Relaxed surfaces of PtZn6O8 (C2/m)

Miller indices refer to the conventional cell with roughly a = 24.3 Å, b = 3.2 Å, c = 4.7 Å, beta = 97.8°. A slab's termination, or an adsorbate's site, needn't be the most stable one. Unless it was free, the lattice is the bulk crystal's, which may come from another functional.

A (100) slab (8 O, 1 Pt and 6 Zn atoms), relaxed in r2SCAN:
15
Lattice="3.1973 0 0 0 4.8369 0 0 0 23.8462" pbc="T T F"
O 0 0.372 7.095
Zn 1.599 4.298 7.33
Zn 0 1.67 8.545
O 1.599 2.821 8.591
O 0 0.35 10.12
Zn 1.599 3.98 10.254
O 1.599 2.466 11.527
Pt 0 1.294 11.923
O 1.599 0.122 12.319
Zn 1.599 3.445 13.593
O 0 2.237 13.726
Zn 0 0.918 15.301
O 1.599 4.604 15.255
Zn 1.599 3.126 16.516
O 0 2.216 16.751
